Relaxed structures from a DFT study of Hf(OEt)4 adsorbed on dried amorphous SiO2, with strained, exposed Si and 1.4 free OH per nm²

They can include metastable forms and reference structures, such as a clean host or a free molecule. Learned potentials proposed many of the starting structures, and made any amorphous part.

A slab (C8H36HfO120Si58), relaxed in r2SCAN+rVV10 with the first 68 atoms held:
223
Lattice="16.9037 0 0 -0.0083 17.1644 0 0 0 34" pbc="T T F"
H 10.616 1.342 5
H 2.16 9.924 5
H 2.668 0.668 5.221
H 15.612 7.37 5.189
H 7.798 8.538 5.236
H 11.116 9.251 5.221
H 7.156 15.953 5.189
H 16.245 17.12 5.236
O 8.445 7.943 5.618
O 16.893 16.526 5.618
O 2.127 1.013 5.933
O 10.575 9.595 5.933
O 16.772 5.327 6.092
O 8.316 13.909 6.092
H 2.018 3.974 6.212
H 10.465 12.556 6.212
Si 10.798 1.415 6.449
Si 15.903 6.655 6.436
Si 2.342 9.997 6.449
Si 7.447 15.237 6.436
O 12.301 2.023 6.744
Si 9.534 8.569 6.654
O 3.845 10.605 6.744
Si 1.078 17.151 6.654
H 5.013 0.811 6.884
H 13.46 9.393 6.884
Si 1.007 4.649 7.027
Si 9.455 13.231 7.027
O 9.667 2.399 7.086
O 14.518 6.223 7.147
O 2.218 8.501 7.092
O 1.211 10.981 7.086
O 6.062 14.805 7.147
O 10.665 17.083 7.092
O 10.306 7.273 7.21
O 1.85 15.855 7.21
O 16.693 7.598 7.481
O 8.237 16.18 7.481
O 14.925 2.126 7.704
O 6.469 10.708 7.704
O 0.374 0.865 7.784
O 1.732 5.891 7.81
O 8.822 9.447 7.784
O 10.179 14.474 7.81
O 10.386 4.781 7.875
O 1.93 13.363 7.875
Si 13.327 1.973 8
O 0.263 3.551 7.951
Si 1.32 7.47 7.968
Si 4.871 10.555 8
O 8.71 12.133 7.951
Si 9.767 16.052 7.968
Si 16.445 2.143 8.301
Si 9.608 3.451 8.312
Si 10.825 6.255 8.346
Si 7.989 10.725 8.301
Si 1.152 12.034 8.312
Si 2.369 14.837 8.346
O 13.062 0.506 8.647
O 4.606 9.089 8.647
O 8.096 3.811 8.835
O 16.543 12.393 8.835
O 12.956 3.131 9.101
O 4.5 11.713 9.101
O 10.351 2.717 9.562
O 1.894 11.3 9.562
O 10.039 6.651 9.685
O 1.583 15.233 9.685
Si 5.056 0.939 8.371
Si 13.589 9.484 8.355
O 6.234 2.02 8.502
O 14.78 10.543 8.534
Si 13.987 6.549 8.633
Si 5.525 15.151 8.635
O 12.412 6.192 8.659
O 3.956 14.768 8.653
O 14.119 8.104 9.002
O 5.599 16.715 9.002
O 3.723 1.366 9.25
O 12.253 9.886 9.209
O 1.333 7.832 9.539
Si 7.002 2.903 9.59
O 15.006 5.785 9.621
Si 15.496 11.468 9.621
O 9.769 16.4 9.554
O 6.544 14.406 9.657
O 16.399 1.985 9.917
O 8.121 10.46 9.867
Si 13.273 0.078 10.209
O 5.859 3.776 10.334
Si 4.803 8.783 10.265
O 14.321 12.314 10.352
O 8.777 12.912 10.531
O 14.646 16.444 10.454
O 7.926 1.969 10.56
Si 13.256 3.034 10.666
O 3.656 7.767 10.732
O 6.259 8.234 10.704
O 16.43 10.631 10.662
Si 4.826 11.707 10.671
Si 7.252 13.449 10.734
Si 3.21 1.413 10.817
O 0.15 4.367 10.804
Si 11.777 9.886 10.772
O 6.388 12.081 10.784
O 12.037 16.383 10.806
Si 9.492 2.299 10.912
Si 15.579 5.048 10.925
O 10.539 10.924 10.911
Si 8.982 11.325 10.915
O 13.373 1.47 11.034
O 1.864 2.322 11.034
Si 2.067 7.989 10.976
Si 1.12 10.867 10.955
Si 10.437 16.597 11.016
Si 0.307 2.768 11.091
O 14.623 3.752 11.092
O 4.579 10.172 11.082
Si 10.118 7.282 11.187
O 11.337 8.387 11.241
Si 1.637 15.901 11.165
O 2.805 17.046 11.256
O 0.217 16.647 11.449
O 10.162 0.959 11.52
O 1.752 9.499 11.505
O 12.182 3.74 11.627
O 8.771 8.109 11.553
O 4.43 2.069 11.705
O 13.007 10.476 11.695
O 4.144 12.813 11.651
Si 5.252 3.502 11.82
Si 13.714 11.949 11.812
Si 15.569 16.331 11.784
O 9.458 3.542 11.925
Si 7.212 8.024 12.011
O 1.288 12.075 12.011
O 1.589 6.932 12.066
O 9.867 15.58 12.147
O 15.494 5.994 12.215
O 7.218 14.086 12.194
O 10.329 6.063 12.253
O 8.292 11.015 12.322
O 1.837 14.715 12.257
O 15.475 14.809 12.303
O 4.258 4.608 12.442
O 12.627 13.01 12.386
O 7.005 6.487 12.482
O 16.449 2.451 12.55
O 6.602 3.703 12.738
O 15.019 12.132 12.793
O 15.02 0.264 12.874
Si 9.889 4.668 12.996
Si 1.554 13.303 13.024
H 14.911 8.615 13.073
Si 12.62 3.889 13.202
O 6.863 9.191 13.156
Si 6.947 10.847 13.25
Si 15.114 1.82 13.332
O 5.338 11.307 13.311
Si 4.487 12.741 13.281
Si 7.022 5.15 13.422
Si 15.453 13.6 13.389
O 13.674 2.619 13.479
O 13.354 5.277 13.528
O 1.369 4.808 13.584
Si 1.787 6.364 13.586
Si 14.914 5.72 13.726
H 3.104 0.71 13.783
Si 7.214 13.623 13.752
Si 9.898 15.265 13.758
O 11.134 4.042 13.878
O 8.569 4.959 13.917
H 13.38 8.193 13.862
O 2.953 12.953 13.866
O 0.128 13.466 13.88
Si 4.288 5.087 14.036
C 14.449 8.359 14.032
Si 12.583 13.489 13.959
O 5.553 13.792 13.993
O 3.355 6.41 14.059
O 11.297 14.481 14.085
H 0.853 16.794 14.18
O 7.469 12.079 14.265
O 14.13 13.988 14.32
O 8.515 14.49 14.269
O 15.658 4.566 14.508
O 5.833 5.449 14.479
O 15.036 7.131 14.521
H 9.296 0.075 14.629
O 1.847 2.09 14.63
H 0.012 7.316 14.628
O 0.982 7.28 14.644
O 10.032 16.634 14.611
C 2.545 0.871 14.712
Hf 0.475 3.502 14.743
H 14.204 10.366 14.748
H 3.163 3.264 14.813
O 15.757 1.86 14.862
O 3.896 3.877 15.019
O 12.348 12.237 14.965
H 2.17 15.934 14.998
C 1.605 16.869 14.969
C 14.679 9.436 15.06
H 11.443 11.961 15.123
H 15.747 9.619 15.192
H 3.283 0.944 15.521
H 14.001 1.234 15.783
H 1.09 16.991 15.922
C 14.893 1.807 16.045
H 14.255 9.141 16.021
H 14.597 2.834 16.267
O 0.704 4.044 16.557
H 15.885 0.13 16.953
H 16.615 5.802 16.955
C 15.645 1.168 17.18
H 16.564 1.716 17.393
C 0.417 5.114 17.436
H 1.345 5.666 17.615
H 15.023 1.19 18.077
H 15.807 4.069 18.563
C 16.751 4.59 18.737
H 0.544 3.896 19.21
H 16.562 5.415 19.427

A slab (H16O116Si58), relaxed in r2SCAN+rVV10 with the first 68 atoms held:
190
Lattice="16.9037 0 0 -0.0083 17.1644 0 0 0 27" pbc="T T F"
H 10.616 1.342 5
H 2.16 9.924 5
H 2.668 0.668 5.221
H 15.612 7.37 5.189
H 7.798 8.538 5.236
H 11.116 9.251 5.221
H 7.156 15.953 5.189
H 16.245 17.12 5.236
O 8.445 7.943 5.618
O 16.893 16.526 5.618
O 2.127 1.013 5.933
O 10.575 9.595 5.933
O 16.772 5.327 6.092
O 8.316 13.909 6.092
H 2.018 3.974 6.212
H 10.465 12.556 6.212
Si 10.798 1.415 6.449
Si 15.903 6.655 6.436
Si 2.342 9.997 6.449
Si 7.447 15.237 6.436
O 12.301 2.023 6.744
Si 9.534 8.569 6.654
O 3.845 10.605 6.744
Si 1.078 17.151 6.654
H 5.013 0.811 6.884
H 13.46 9.393 6.884
Si 1.007 4.649 7.027
Si 9.455 13.231 7.027
O 9.667 2.399 7.086
O 14.518 6.223 7.147
O 2.218 8.501 7.092
O 1.211 10.981 7.086
O 6.062 14.805 7.147
O 10.665 17.083 7.092
O 10.306 7.273 7.21
O 1.85 15.855 7.21
O 16.693 7.598 7.481
O 8.237 16.18 7.481
O 14.925 2.126 7.704
O 6.469 10.708 7.704
O 0.374 0.865 7.784
O 1.732 5.891 7.81
O 8.822 9.447 7.784
O 10.179 14.474 7.81
O 10.386 4.781 7.875
O 1.93 13.363 7.875
Si 13.327 1.973 8
O 0.263 3.551 7.951
Si 1.32 7.47 7.968
Si 4.871 10.555 8
O 8.71 12.133 7.951
Si 9.767 16.052 7.968
Si 16.445 2.143 8.301
Si 9.608 3.451 8.312
Si 10.825 6.255 8.346
Si 7.989 10.725 8.301
Si 1.152 12.034 8.312
Si 2.369 14.837 8.346
O 13.062 0.506 8.647
O 4.606 9.089 8.647
O 8.096 3.811 8.835
O 16.543 12.393 8.835
O 12.956 3.131 9.101
O 4.5 11.713 9.101
O 10.351 2.717 9.562
O 1.894 11.3 9.562
O 10.039 6.651 9.685
O 1.583 15.233 9.685
Si 5.151 0.891 8.355
Si 13.597 9.472 8.357
O 6.348 1.946 8.524
O 14.793 10.528 8.526
Si 13.981 6.535 8.634
Si 5.526 15.118 8.635
O 12.409 6.19 8.651
O 3.953 14.772 8.651
O 14.128 8.088 9.006
O 5.67 16.671 9.005
O 3.82 1.308 9.206
O 12.268 9.89 9.209
Si 7.025 2.903 9.606
O 14.956 5.731 9.643
O 1.293 7.813 9.551
Si 15.473 11.485 9.607
O 6.504 14.321 9.644
O 9.741 16.394 9.551
O 16.554 1.884 9.87
O 8.1 10.466 9.869
Si 13.18 0.194 10.275
O 5.83 3.767 10.281
Si 4.727 8.779 10.276
O 14.283 12.355 10.283
O 0.29 4.324 10.546
O 8.739 12.907 10.544
O 7.951 2.079 10.666
Si 13.239 3.12 10.682
O 6.174 8.218 10.727
O 16.398 10.662 10.667
Si 4.785 11.704 10.682
O 14.62 16.797 10.721
Si 3.33 1.353 10.764
Si 15.669 4.838 10.759
O 3.567 7.772 10.783
Si 11.774 9.936 10.768
Si 7.214 13.422 10.76
O 12.014 16.353 10.783
O 2.084 2.383 10.876
Si 0.52 2.741 10.922
O 14.81 3.458 10.875
O 10.53 10.965 10.876
Si 8.966 11.325 10.924
O 6.354 12.043 10.862
Si 9.543 2.31 10.956
Si 1.969 7.988 11.01
Si 1.088 10.893 10.955
Si 10.414 16.567 11.012
O 12.95 1.587 11.085
O 4.491 10.171 11.084
Si 10.08 7.341 11.163
O 11.295 8.445 11.231
Si 1.625 15.923 11.162
O 2.837 17.029 11.23
O 10.141 0.925 11.525
O 8.705 8.136 11.498
O 1.684 9.507 11.526
O 0.247 16.715 11.498
O 12.555 4.24 11.644
O 4.1 12.823 11.645
O 4.548 1.974 11.679
O 12.996 10.56 11.68
Si 5.239 3.465 11.767
Si 13.686 12.052 11.764
O 9.716 3.513 12.014
Si 7.164 8.057 12.012
O 1.258 12.095 12.013
Si 15.61 16.637 12.006
O 1.407 6.972 12.14
O 9.854 15.551 12.141
O 15.633 5.538 12.188
O 7.175 14.113 12.191
O 16.757 2.414 12.337
O 10.272 6.152 12.254
O 8.29 11 12.333
O 1.816 14.736 12.254
O 4.137 4.504 12.353
O 12.592 13.095 12.354
O 6.962 6.546 12.562
O 15.403 15.127 12.559
O 6.567 3.743 12.69
O 15.012 12.318 12.699
Si 9.963 4.752 13.025
Si 1.513 13.334 13.023
O 15.259 0.645 13.134
O 6.806 9.225 13.144
Si 15.363 2.302 13.217
Si 6.91 10.882 13.229
O 13.737 2.737 13.323
Si 12.893 4.178 13.278
O 5.282 11.317 13.319
Si 4.443 12.759 13.279
Si 6.951 5.165 13.421
Si 15.402 13.747 13.418
Si 15.619 5.08 13.748
Si 1.388 6.697 13.76
Si 7.167 13.657 13.753
Si 9.838 15.275 13.763
O 11.361 4.38 13.866
O 8.541 4.949 13.869
O 2.907 12.96 13.866
O 0.087 13.53 13.867
Si 4.07 4.914 13.951
O 13.957 5.234 13.98
Si 12.515 13.5 13.952
O 5.503 13.815 13.983
O 2.793 5.917 14.105
O 11.256 14.514 14.098
O 15.878 3.529 14.23
O 7.418 12.108 14.239
O 0.018 5.922 14.278
O 8.468 14.503 14.277
O 5.602 5.4 14.366
H 2.031 8.727 14.444
O 14.062 13.972 14.379
H 10.495 0.137 14.455
O 1.335 8.084 14.589
O 9.784 16.664 14.589
O 3.812 3.616 14.887
O 12.138 12.219 14.871
H 2.907 3.322 15.003
H 12.854 11.756 15.309

The free adsorbate (C8H20HfO4), relaxed in r2SCAN+rVV10:
33
C8H20HfO4
Hf -0.22 0.352 -0.034
C -0.269 4.322 -0.108
C -0.263 3.397 -1.309
O -0.216 2.056 -0.919
H -0.304 5.367 -0.425
H -1.138 4.122 0.521
H 0.631 4.173 0.491
H -1.161 3.563 -1.917
H 0.604 3.614 -1.947
C 3.364 -1.01 1.295
C 2.438 0.02 1.913
O 1.299 0.212 1.128
H 3.688 -0.685 0.305
H 2.853 -1.968 1.191
H 4.249 -1.155 1.918
H 2.962 0.978 2.024
H 2.133 -0.301 2.916
C -3.506 -1.545 0.787
C -3.036 -0.304 1.521
O -1.82 0.16 1.012
H -3.641 -1.33 -0.275
H -2.77 -2.346 0.882
H -4.457 -1.898 1.192
H -2.916 -0.522 2.59
H -3.787 0.491 1.436
C 1.263 -2.916 -1.833
C 0.074 -2.076 -2.256
O -0.162 -1.038 -1.351
H 2.163 -2.301 -1.776
H 1.087 -3.357 -0.85
H 1.439 -3.723 -2.548
H 0.247 -1.651 -3.253
H -0.825 -2.702 -2.322

A slab (H16O116Si58), relaxed in r2SCAN+rVV10 with the first 68 atoms held:
190
Lattice="16.9037 0 0 -0.0083 17.1644 0 0 0 27" pbc="T T F"
H 10.616 1.342 5
H 2.16 9.924 5
H 2.668 0.668 5.221
H 15.612 7.37 5.189
H 7.798 8.538 5.236
H 11.116 9.251 5.221
H 7.156 15.953 5.189
H 16.245 17.12 5.236
O 8.445 7.943 5.618
O 16.893 16.526 5.618
O 2.127 1.013 5.933
O 10.575 9.595 5.933
O 16.772 5.327 6.092
O 8.316 13.909 6.092
H 2.018 3.974 6.212
H 10.465 12.556 6.212
Si 10.798 1.415 6.449
Si 15.903 6.655 6.436
Si 2.342 9.997 6.449
Si 7.447 15.237 6.436
O 12.301 2.023 6.744
Si 9.534 8.569 6.654
O 3.845 10.605 6.744
Si 1.078 17.151 6.654
H 5.013 0.811 6.884
H 13.46 9.393 6.884
Si 1.007 4.649 7.027
Si 9.455 13.231 7.027
O 9.667 2.399 7.086
O 14.518 6.223 7.147
O 2.218 8.501 7.092
O 1.211 10.981 7.086
O 6.062 14.805 7.147
O 10.665 17.083 7.092
O 10.306 7.273 7.21
O 1.85 15.855 7.21
O 16.693 7.598 7.481
O 8.237 16.18 7.481
O 14.925 2.126 7.704
O 6.469 10.708 7.704
O 0.374 0.865 7.784
O 1.732 5.891 7.81
O 8.822 9.447 7.784
O 10.179 14.474 7.81
O 10.386 4.781 7.875
O 1.93 13.363 7.875
Si 13.327 1.973 8
O 0.263 3.551 7.951
Si 1.32 7.47 7.968
Si 4.871 10.555 8
O 8.71 12.133 7.951
Si 9.767 16.052 7.968
Si 16.445 2.143 8.301
Si 9.608 3.451 8.312
Si 10.825 6.255 8.346
Si 7.989 10.725 8.301
Si 1.152 12.034 8.312
Si 2.369 14.837 8.346
O 13.062 0.506 8.647
O 4.606 9.089 8.647
O 8.096 3.811 8.835
O 16.543 12.393 8.835
O 12.956 3.131 9.101
O 4.5 11.713 9.101
O 10.351 2.717 9.562
O 1.894 11.3 9.562
O 10.039 6.651 9.685
O 1.583 15.233 9.685
Si 5.045 0.93 8.378
Si 13.593 9.472 8.36
O 6.245 1.989 8.537
O 14.776 10.54 8.538
Si 13.997 6.54 8.625
O 3.954 14.762 8.65
Si 5.521 15.142 8.636
O 12.418 6.168 8.668
O 14.121 8.088 9.013
O 5.588 16.705 9.006
O 3.692 1.345 9.239
O 12.243 9.866 9.193
O 15.084 5.696 9.467
O 1.319 7.811 9.541
Si 6.997 2.916 9.599
Si 15.501 11.46 9.627
O 9.847 16.405 9.555
O 6.541 14.396 9.653
O 16.38 1.987 9.893
O 8.118 10.461 9.866
Si 13.359 0.069 10.188
O 5.831 3.793 10.298
Si 4.752 8.778 10.276
O 14.336 12.295 10.382
O 14.69 16.383 10.382
O 8.771 12.913 10.52
O 7.932 2.044 10.617
Si 13.316 3.183 10.641
O 16.438 10.617 10.65
O 6.207 8.232 10.731
Si 4.814 11.706 10.675
Si 7.245 13.439 10.734
Si 3.18 1.387 10.812
O 3.613 7.754 10.755
Si 11.768 9.884 10.759
O 6.382 12.071 10.789
Si 9.506 2.341 10.948
O 0.174 4.357 10.896
Si 15.64 5.147 10.87
O 10.543 10.941 10.885
Si 8.986 11.328 10.91
O 12.096 16.546 10.888
Si 2.012 7.948 11.004
Si 1.123 10.843 10.956
Si 10.46 16.635 11.036
O 13.717 1.552 11.06
O 1.818 2.275 11.071
Si 0.26 2.737 11.106
O 14.688 3.831 11.055
O 4.535 10.175 11.084
Si 10.081 7.305 11.181
O 11.292 8.401 11.226
Si 1.647 15.863 11.179
O 2.795 17.023 11.266
O 10.16 0.985 11.529
O 8.716 8.105 11.525
O 1.735 9.47 11.509
O 0.206 16.574 11.469
O 4.414 2.052 11.665
O 12.303 3.809 11.691
O 13.001 10.441 11.676
O 4.15 12.827 11.652
Si 15.578 16.166 11.747
Si 5.192 3.506 11.767
Si 13.725 11.892 11.837
O 15.348 6.264 11.946
O 9.583 3.538 12.006
Si 7.173 8.042 12.029
O 1.306 12.05 12.011
O 1.487 6.872 12.06
O 9.928 15.588 12.142
O 7.226 14.094 12.186
O 15.483 14.642 12.203
O 4.126 4.581 12.325
O 10.283 6.108 12.265
O 8.303 11.021 12.32
O 1.854 14.684 12.267
O 16.235 2.239 12.392
O 12.643 12.963 12.406
Si 14.729 1.656 12.587
O 6.947 6.53 12.564
O 6.521 3.728 12.711
O 14.904 0.065 12.819
O 15.023 12.04 12.829
Si 1.569 13.267 13.034
Si 9.923 4.727 13.055
O 6.86 9.214 13.17
Si 12.827 3.972 13.284
Si 6.959 10.866 13.252
O 5.351 11.321 13.304
Si 4.497 12.749 13.283
Si 6.912 5.157 13.439
Si 15.466 13.508 13.39
O 13.642 2.474 13.46
Si 15.329 6.072 13.61
O 13.988 4.99 13.686
O -0.004 5.405 13.742
Si 1.267 6.464 13.652
Si 7.223 13.638 13.747
Si 9.93 15.261 13.761
O 11.311 4.282 13.887
Si 4.032 4.921 13.944
O 8.505 4.944 13.899
O 2.967 12.934 13.874
O 0.14 13.436 13.879
Si 12.608 13.467 13.973
O 5.564 13.805 13.987
O 2.735 5.863 14.124
O 11.328 14.477 14.068
O 7.484 12.097 14.262
O 14.162 13.979 14.296
O 8.531 14.505 14.254
O 5.569 5.404 14.375
O 15.19 7.327 14.485
O 0.928 7.749 14.545
O 10.043 16.64 14.597
H 16.834 7.798 14.673
O 3.819 3.555 14.8
H 9.239 17.084 14.869
H 2.916 3.327 15.028
O 12.387 12.254 15.015
H 11.5 11.931 15.178
